Relaxed structures from a DFT study of gaseous NiCl(OH); name: chloro(hydroxo)nickel

They can include metastable forms and fragments. An ion may have rearranged or come apart. Learned potentials proposed many of the starting structures.

The neutral form of NiCl(OH) (1 Cl, 1 H, 1 Ni and 1 O atoms, triplet), relaxed in ωB97X-D3(BJ):
4
pbc="F F F"
Ni -0.276 0.424 -0.226
Cl -2.038 1.514 -0.399
O 1.092 -0.584 0.036
H 1.222 -1.354 0.59

The cation of NiCl(OH) (1 Cl, 1 H, 1 Ni and 1 O atoms, charge +1, quartet), relaxed in ωB97X-D3(BJ):
4
pbc="F F F"
Ni -0.446 0.271 -0.048
Cl -2.063 1.486 -0.359
O 1.044 -0.511 -0.034
H 1.465 -1.246 0.441

The anion of NiCl(OH) (1 Cl, 1 H, 1 Ni and 1 O atoms, charge -1, doublet), relaxed in ωB97X-D3(BJ):
4
pbc="F F F"
Ni -0.302 0.395 -0.025
Cl -2.062 1.537 -0.55
O 1.21 -0.513 0.447
H 1.154 -1.418 0.128
